Relaxed structures from a DFT study of MoCp adsorbed on Mo/N-terminated β-Mo2N(001)

They can include metastable forms and reference structures, such as a clean host or a free molecule. Learned potentials proposed many of the starting structures, and made any amorphous part.

A slab (C5H5Mo73N36), relaxed in rev-vdW-DF2 with the first 72 atoms held:
119
Lattice="12.0037 0 0 -3.0009 9.0027 0 0 0 27.5" pbc="T T F"
Mo 1.511 1.5 6
Mo 7.512 1.5 6
Mo -1.49 4.501 6
Mo 4.511 4.501 6
Mo 1.51 7.502 6
Mo 7.512 7.502 6
N 0.01 0 6.094
N 6.012 0 6.094
N 3.011 3.001 6.094
N 9.013 3.001 6.094
N 0.01 6.002 6.094
N 6.012 6.002 6.094
Mo 4.511 1.5 6.189
Mo 10.513 1.5 6.189
Mo 1.511 4.501 6.189
Mo 7.512 4.501 6.189
Mo -1.49 7.502 6.189
Mo 4.511 7.502 6.189
Mo 3.011 0 7.997
Mo 9.013 0 7.997
Mo 0.01 3.001 7.997
Mo 6.012 3.001 7.997
Mo 3.011 6.002 7.997
Mo 9.013 6.002 7.997
N 1.511 1.5 8.091
N 7.512 1.5 8.091
N -1.49 4.501 8.091
N 4.511 4.501 8.091
N 1.51 7.502 8.091
N 7.512 7.502 8.091
Mo 0.01 0 8.185
Mo 6.012 0 8.185
Mo 3.011 3.001 8.185
Mo 9.013 3.001 8.185
Mo 0.01 6.002 8.185
Mo 6.012 6.002 8.185
Mo 4.511 1.5 9.993
Mo 10.513 1.5 9.993
Mo 1.511 4.501 9.993
Mo 7.512 4.501 9.993
Mo -1.49 7.502 9.993
Mo 4.511 7.502 9.993
N 3.011 0 10.088
N 9.013 0 10.088
N 0.01 3.001 10.088
N 6.012 3.001 10.088
N 3.011 6.002 10.088
N 9.013 6.002 10.088
Mo 1.511 1.5 10.182
Mo 7.512 1.5 10.182
Mo -1.49 4.501 10.182
Mo 4.511 4.501 10.182
Mo 1.51 7.502 10.182
Mo 7.512 7.502 10.182
Mo 0.01 0 11.99
Mo 6.012 0 11.99
Mo 3.011 3.001 11.99
Mo 9.013 3.001 11.99
Mo 0.01 6.002 11.99
Mo 6.012 6.002 11.99
N 4.511 1.5 12.084
N 10.513 1.5 12.084
N 1.511 4.501 12.084
N 7.512 4.501 12.084
N -1.49 7.502 12.084
N 4.511 7.502 12.084
Mo 3.011 0 12.178
Mo 9.013 0 12.178
Mo 0.01 3.001 12.178
Mo 6.012 3.001 12.178
Mo 3.011 6.002 12.178
Mo 9.013 6.002 12.178
N -2.982 8.986 14.048
N 5.996 0.016 14.054
N 3.011 2.999 14.058
N 9.007 2.996 14.057
Mo -1.478 4.473 14.115
N 0.012 5.996 14.05
N 6.002 5.995 14.054
Mo 7.488 7.502 14.117
Mo 1.519 1.49 14.159
Mo 4.472 1.467 14.248
Mo 7.506 1.524 14.167
Mo 10.526 1.487 14.239
Mo 4.523 4.503 14.162
Mo -1.446 7.537 14.24
Mo 1.492 7.512 14.154
Mo 4.504 7.526 14.239
Mo 1.508 4.491 14.254
Mo 7.514 4.504 14.284
Mo 0.015 0.051 16.044
Mo 0.009 2.994 15.984
Mo 0.056 6.013 16.049
Mo 2.989 6.004 15.977
Mo 0.01 9.001 15.992
Mo 3.03 8.969 16.046
Mo 6.011 8.985 15.983
Mo 2.991 3.001 16.051
Mo 6.004 3.004 16.085
Mo 8.998 2.988 16.097
Mo 6.009 5.997 16.093
Mo 9.031 6.007 16.07
N -1.404 4.497 16.241
N 7.529 7.577 16.249
N 7.522 1.45 16.297
N 1.53 1.498 16.345
N 4.449 4.533 16.288
N 1.509 7.526 16.34
Mo 7.648 4.639 17.63
H 5.468 2.469 18.277
C 6.199 3.192 18.698
H 8.029 1.911 19.017
H 4.93 5.025 19.036
C 7.525 2.864 19.157
C 5.88 4.515 19.169
C 8.02 3.991 19.875
C 7.014 5 19.881
H 9.008 4.077 20.32
H 7.107 5.986 20.332

A slab (C5H5Mo73N36), relaxed in rev-vdW-DF2 with the first 72 atoms held:
119
Lattice="12.0037 0 0 -3.0009 9.0027 0 0 0 27.5" pbc="T T F"
Mo 1.511 1.5 6
Mo 7.512 1.5 6
Mo -1.49 4.501 6
Mo 4.511 4.501 6
Mo 1.51 7.502 6
Mo 7.512 7.502 6
N 0.01 0 6.094
N 6.012 0 6.094
N 3.011 3.001 6.094
N 9.013 3.001 6.094
N 0.01 6.002 6.094
N 6.012 6.002 6.094
Mo 4.511 1.5 6.189
Mo 10.513 1.5 6.189
Mo 1.511 4.501 6.189
Mo 7.512 4.501 6.189
Mo -1.49 7.502 6.189
Mo 4.511 7.502 6.189
Mo 3.011 0 7.997
Mo 9.013 0 7.997
Mo 0.01 3.001 7.997
Mo 6.012 3.001 7.997
Mo 3.011 6.002 7.997
Mo 9.013 6.002 7.997
N 1.511 1.5 8.091
N 7.512 1.5 8.091
N -1.49 4.501 8.091
N 4.511 4.501 8.091
N 1.51 7.502 8.091
N 7.512 7.502 8.091
Mo 0.01 0 8.185
Mo 6.012 0 8.185
Mo 3.011 3.001 8.185
Mo 9.013 3.001 8.185
Mo 0.01 6.002 8.185
Mo 6.012 6.002 8.185
Mo 4.511 1.5 9.993
Mo 10.513 1.5 9.993
Mo 1.511 4.501 9.993
Mo 7.512 4.501 9.993
Mo -1.49 7.502 9.993
Mo 4.511 7.502 9.993
N 3.011 0 10.088
N 9.013 0 10.088
N 0.01 3.001 10.088
N 6.012 3.001 10.088
N 3.011 6.002 10.088
N 9.013 6.002 10.088
Mo 1.511 1.5 10.182
Mo 7.512 1.5 10.182
Mo -1.49 4.501 10.182
Mo 4.511 4.501 10.182
Mo 1.51 7.502 10.182
Mo 7.512 7.502 10.182
Mo 0.01 0 11.99
Mo 6.012 0 11.99
Mo 3.011 3.001 11.99
Mo 9.013 3.001 11.99
Mo 0.01 6.002 11.99
Mo 6.012 6.002 11.99
N 4.511 1.5 12.084
N 10.513 1.5 12.084
N 1.511 4.501 12.084
N 7.512 4.501 12.084
N -1.49 7.502 12.084
N 4.511 7.502 12.084
Mo 3.011 0 12.178
Mo 9.013 0 12.178
Mo 0.01 3.001 12.178
Mo 6.012 3.001 12.178
Mo 3.011 6.002 12.178
Mo 9.013 6.002 12.178
Mo 7.512 1.501 13.924
N 6.011 0.002 14.081
N 3.008 3.006 14.06
N 9.014 2.998 14.081
Mo 4.48 4.537 14.129
N 0.01 6.002 14.069
N 6.012 6.002 14.053
Mo 7.543 7.467 14.13
N -2.988 8.998 14.06
Mo 1.511 1.5 14.168
Mo -1.495 4.496 14.171
Mo 1.516 7.507 14.172
Mo 4.493 1.471 14.261
Mo 10.532 1.53 14.261
Mo 1.52 4.509 14.27
Mo 7.546 4.523 14.264
Mo -1.499 7.495 14.27
Mo 4.478 7.48 14.265
N 7.515 1.497 15.913
Mo 3.008 0.003 15.993
Mo 0.013 2.998 15.993
Mo 6.004 3.003 16.047
Mo 3.011 6.004 16.004
Mo 6.012 6.002 16.045
Mo 9.014 6 16.003
Mo 6.023 8.998 16.045
Mo 11.98 0.019 16.053
Mo 3.045 2.981 16.053
Mo 9.075 3.06 16.115
Mo 0.01 6.002 16.063
Mo 2.948 8.945 16.115
N 1.511 1.5 16.331
N 4.494 4.524 16.324
N 7.532 7.477 16.324
N -1.454 4.52 16.389
N 1.475 7.482 16.39
Mo 7.509 1.511 17.86
C 6.658 2.4 19.83
H 5.899 3.176 19.806
H 8.582 3.566 19.837
C 7.687 0.335 19.926
H 5.451 0.504 19.872
C 6.422 0.99 19.872
H 9.772 1.143 19.913
C 8.701 1.327 19.913
C 8.074 2.606 19.851
H 4.846 8.263 19.935

A slab (C5H5Mo73N36), relaxed in rev-vdW-DF2 with the first 72 atoms held:
119
Lattice="12.0037 0 0 -3.0009 9.0027 0 0 0 27.5" pbc="T T F"
Mo 1.511 1.5 6
Mo 7.512 1.5 6
Mo -1.49 4.501 6
Mo 4.511 4.501 6
Mo 1.51 7.502 6
Mo 7.512 7.502 6
N 0.01 0 6.094
N 6.012 0 6.094
N 3.011 3.001 6.094
N 9.013 3.001 6.094
N 0.01 6.002 6.094
N 6.012 6.002 6.094
Mo 4.511 1.5 6.189
Mo 10.513 1.5 6.189
Mo 1.511 4.501 6.189
Mo 7.512 4.501 6.189
Mo -1.49 7.502 6.189
Mo 4.511 7.502 6.189
Mo 3.011 0 7.997
Mo 9.013 0 7.997
Mo 0.01 3.001 7.997
Mo 6.012 3.001 7.997
Mo 3.011 6.002 7.997
Mo 9.013 6.002 7.997
N 1.511 1.5 8.091
N 7.512 1.5 8.091
N -1.49 4.501 8.091
N 4.511 4.501 8.091
N 1.51 7.502 8.091
N 7.512 7.502 8.091
Mo 0.01 0 8.185
Mo 6.012 0 8.185
Mo 3.011 3.001 8.185
Mo 9.013 3.001 8.185
Mo 0.01 6.002 8.185
Mo 6.012 6.002 8.185
Mo 4.511 1.5 9.993
Mo 10.513 1.5 9.993
Mo 1.511 4.501 9.993
Mo 7.512 4.501 9.993
Mo -1.49 7.502 9.993
Mo 4.511 7.502 9.993
N 3.011 0 10.088
N 9.013 0 10.088
N 0.01 3.001 10.088
N 6.012 3.001 10.088
N 3.011 6.002 10.088
N 9.013 6.002 10.088
Mo 1.511 1.5 10.182
Mo 7.512 1.5 10.182
Mo -1.49 4.501 10.182
Mo 4.511 4.501 10.182
Mo 1.51 7.502 10.182
Mo 7.512 7.502 10.182
Mo 0.01 0 11.99
Mo 6.012 0 11.99
Mo 3.011 3.001 11.99
Mo 9.013 3.001 11.99
Mo 0.01 6.002 11.99
Mo 6.012 6.002 11.99
N 4.511 1.5 12.084
N 10.513 1.5 12.084
N 1.511 4.501 12.084
N 7.512 4.501 12.084
N -1.49 7.502 12.084
N 4.511 7.502 12.084
Mo 3.011 0 12.178
Mo 9.013 0 12.178
Mo 0.01 3.001 12.178
Mo 6.012 3.001 12.178
Mo 3.011 6.002 12.178
Mo 9.013 6.002 12.178
N -2.982 8.986 14.048
N 5.997 0.016 14.054
N 3.011 2.999 14.057
N 9.007 2.997 14.057
Mo -1.478 4.473 14.115
N 0.012 5.996 14.05
N 6.002 5.995 14.054
Mo 7.488 7.501 14.117
Mo 1.519 1.489 14.159
Mo 4.472 1.467 14.247
Mo 7.507 1.524 14.168
Mo 10.526 1.488 14.239
Mo 4.524 4.502 14.16
Mo -1.447 7.537 14.24
Mo 1.493 7.512 14.154
Mo 4.505 7.527 14.239
Mo 1.507 4.491 14.254
Mo 7.513 4.504 14.284
Mo 0.013 0.051 16.044
Mo 0.009 2.994 15.985
Mo 0.056 6.013 16.049
Mo 2.989 6.004 15.976
Mo 0.01 9.001 15.992
Mo 3.03 8.97 16.046
Mo 6.011 8.985 15.983
Mo 2.991 3.001 16.051
Mo 6.005 3.003 16.085
Mo 8.998 2.99 16.097
Mo 6.006 5.999 16.093
Mo 9.033 6.006 16.07
N -1.403 4.497 16.241
N 7.529 7.576 16.25
N 7.523 1.45 16.298
N 1.53 1.498 16.345
N 4.449 4.533 16.286
N 1.51 7.526 16.34
Mo 7.644 4.643 17.63
H 5.487 2.449 18.274
C 6.207 3.184 18.695
H 8.052 1.93 19.031
H 4.91 5.001 19.017
C 7.534 2.876 19.164
C 5.866 4.505 19.159
C 8.009 4.014 19.88
C 6.989 5.009 19.875
H 8.993 4.116 20.33
H 7.066 5.998 20.32

A slab (C5H5Mo73N36), relaxed in rev-vdW-DF2 with the first 72 atoms held:
119
Lattice="12.0037 0 0 -3.0009 9.0027 0 0 0 27.5" pbc="T T F"
Mo 1.511 1.5 6
Mo 7.512 1.5 6
Mo -1.49 4.501 6
Mo 4.511 4.501 6
Mo 1.51 7.502 6
Mo 7.512 7.502 6
N 0.01 0 6.094
N 6.012 0 6.094
N 3.011 3.001 6.094
N 9.013 3.001 6.094
N 0.01 6.002 6.094
N 6.012 6.002 6.094
Mo 4.511 1.5 6.189
Mo 10.513 1.5 6.189
Mo 1.511 4.501 6.189
Mo 7.512 4.501 6.189
Mo -1.49 7.502 6.189
Mo 4.511 7.502 6.189
Mo 3.011 0 7.997
Mo 9.013 0 7.997
Mo 0.01 3.001 7.997
Mo 6.012 3.001 7.997
Mo 3.011 6.002 7.997
Mo 9.013 6.002 7.997
N 1.511 1.5 8.091
N 7.512 1.5 8.091
N -1.49 4.501 8.091
N 4.511 4.501 8.091
N 1.51 7.502 8.091
N 7.512 7.502 8.091
Mo 0.01 0 8.185
Mo 6.012 0 8.185
Mo 3.011 3.001 8.185
Mo 9.013 3.001 8.185
Mo 0.01 6.002 8.185
Mo 6.012 6.002 8.185
Mo 4.511 1.5 9.993
Mo 10.513 1.5 9.993
Mo 1.511 4.501 9.993
Mo 7.512 4.501 9.993
Mo -1.49 7.502 9.993
Mo 4.511 7.502 9.993
N 3.011 0 10.088
N 9.013 0 10.088
N 0.01 3.001 10.088
N 6.012 3.001 10.088
N 3.011 6.002 10.088
N 9.013 6.002 10.088
Mo 1.511 1.5 10.182
Mo 7.512 1.5 10.182
Mo -1.49 4.501 10.182
Mo 4.511 4.501 10.182
Mo 1.51 7.502 10.182
Mo 7.512 7.502 10.182
Mo 0.01 0 11.99
Mo 6.012 0 11.99
Mo 3.011 3.001 11.99
Mo 9.013 3.001 11.99
Mo 0.01 6.002 11.99
Mo 6.012 6.002 11.99
N 4.511 1.5 12.084
N 10.513 1.5 12.084
N 1.511 4.501 12.084
N 7.512 4.501 12.084
N -1.49 7.502 12.084
N 4.511 7.502 12.084
Mo 3.011 0 12.178
Mo 9.013 0 12.178
Mo 0.01 3.001 12.178
Mo 6.012 3.001 12.178
Mo 3.011 6.002 12.178
Mo 9.013 6.002 12.178
Mo -1.489 4.5 13.924
N 0.01 -0.001 14.053
N 6.012 0 14.069
Mo 1.542 1.465 14.129
N 3.014 2.996 14.06
N 9.011 3.003 14.081
N 0.012 5.999 14.081
N 6.009 6.006 14.06
Mo 7.482 7.537 14.13
Mo 7.518 1.506 14.173
Mo 4.511 4.501 14.168
Mo 1.505 7.498 14.171
Mo 4.502 1.493 14.27
Mo 10.48 1.479 14.264
Mo 1.529 4.531 14.261
Mo 7.494 4.472 14.261
Mo -1.457 7.524 14.265
Mo 4.521 7.509 14.27
N -1.497 4.502 15.913
Mo 0.009 0 16.045
Mo 9.011 0.003 16.003
Mo 0.02 2.998 16.046
Mo 6.009 3.004 15.993
Mo 3.014 5.999 15.993
Mo 9.003 6.006 16.046
Mo 0.01 9.001 16.004
Mo 6.011 -0.001 16.063
Mo 8.95 2.94 16.115
Mo 2.978 3.02 16.053
Mo 6.046 5.983 16.054
Mo 0.072 6.058 16.116
N 1.528 1.477 16.324
N 4.511 4.502 16.331
N 7.492 7.527 16.324
N 7.474 1.48 16.39
N 1.544 7.52 16.389
Mo -1.47 4.5 17.86
H 0.633 3.467 19.806
C -0.337 3.955 19.841
C -0.57 5.368 19.815
H 0.191 6.142 19.794
H 10.24 2.229 19.921
C 10.404 3.304 19.916
C 9.39 4.3 19.939
C 10.018 5.575 19.88
H 9.513 6.537 19.878
H 8.319 4.117 19.966

A slab (C5H5Mo73N36), relaxed in rev-vdW-DF2 with the first 72 atoms held:
119
Lattice="12.0037 0 0 -3.0009 9.0027 0 0 0 27.5" pbc="T T F"
Mo 1.511 1.5 6
Mo 7.512 1.5 6
Mo -1.49 4.501 6
Mo 4.511 4.501 6
Mo 1.51 7.502 6
Mo 7.512 7.502 6
N 0.01 0 6.094
N 6.012 0 6.094
N 3.011 3.001 6.094
N 9.013 3.001 6.094
N 0.01 6.002 6.094
N 6.012 6.002 6.094
Mo 4.511 1.5 6.189
Mo 10.513 1.5 6.189
Mo 1.511 4.501 6.189
Mo 7.512 4.501 6.189
Mo -1.49 7.502 6.189
Mo 4.511 7.502 6.189
Mo 3.011 0 7.997
Mo 9.013 0 7.997
Mo 0.01 3.001 7.997
Mo 6.012 3.001 7.997
Mo 3.011 6.002 7.997
Mo 9.013 6.002 7.997
N 1.511 1.5 8.091
N 7.512 1.5 8.091
N -1.49 4.501 8.091
N 4.511 4.501 8.091
N 1.51 7.502 8.091
N 7.512 7.502 8.091
Mo 0.01 0 8.185
Mo 6.012 0 8.185
Mo 3.011 3.001 8.185
Mo 9.013 3.001 8.185
Mo 0.01 6.002 8.185
Mo 6.012 6.002 8.185
Mo 4.511 1.5 9.993
Mo 10.513 1.5 9.993
Mo 1.511 4.501 9.993
Mo 7.512 4.501 9.993
Mo -1.49 7.502 9.993
Mo 4.511 7.502 9.993
N 3.011 0 10.088
N 9.013 0 10.088
N 0.01 3.001 10.088
N 6.012 3.001 10.088
N 3.011 6.002 10.088
N 9.013 6.002 10.088
Mo 1.511 1.5 10.182
Mo 7.512 1.5 10.182
Mo -1.49 4.501 10.182
Mo 4.511 4.501 10.182
Mo 1.51 7.502 10.182
Mo 7.512 7.502 10.182
Mo 0.01 0 11.99
Mo 6.012 0 11.99
Mo 3.011 3.001 11.99
Mo 9.013 3.001 11.99
Mo 0.01 6.002 11.99
Mo 6.012 6.002 11.99
N 4.511 1.5 12.084
N 10.513 1.5 12.084
N 1.511 4.501 12.084
N 7.512 4.501 12.084
N -1.49 7.502 12.084
N 4.511 7.502 12.084
Mo 3.011 0 12.178
Mo 9.013 0 12.178
Mo 0.01 3.001 12.178
Mo 6.012 3.001 12.178
Mo 3.011 6.002 12.178
Mo 9.013 6.002 12.178
N 3.001 3.016 14.048
N 0.009 0.001 14.057
N 6.017 0.004 14.057
N 9.028 2.984 14.054
Mo 4.535 4.501 14.117
N 0.007 6.007 14.05
N 6.021 6.007 14.054
Mo 1.497 7.53 14.115
Mo 1.501 1.51 14.16
Mo 4.498 1.513 14.239
Mo 7.518 1.477 14.167
Mo 10.553 1.532 14.248
Mo -1.473 4.491 14.154
Mo 1.466 4.466 14.24
Mo 7.519 4.477 14.239
Mo 7.499 7.5 14.161
Mo -1.488 7.512 14.254
Mo 4.51 7.499 14.284
Mo 3.012 0.006 15.984
Mo 3.005 2.949 16.044
Mo 0.01 3.002 15.993
Mo 6.012 3.018 15.983
Mo 8.993 3.032 16.046
Mo -0.036 5.99 16.049
Mo 9.034 5.998 15.976
Mo 6.026 0.012 16.097
Mo 2.99 5.996 16.072
Mo 6.015 6.004 16.093
Mo -2.972 9.001 16.051
Mo 6.019 8.998 16.084
N 4.493 4.425 16.249
N 1.423 7.506 16.241
N 1.49 1.501 16.345
N 7.502 1.55 16.298
N -1.49 4.477 16.341
N 7.574 7.469 16.287
Mo 4.377 7.363 17.628
H 9.56 0.526 18.284
C 5.83 8.804 18.704
H 7.002 1.081 19.03
H 7.098 6.968 19.028
C 7.506 0.128 19.166
C 6.148 7.478 19.165
C 5.014 6.989 19.875
C 4.01 7.999 19.877
H 4.92 6 20.319
H 3.021 7.912 20.321
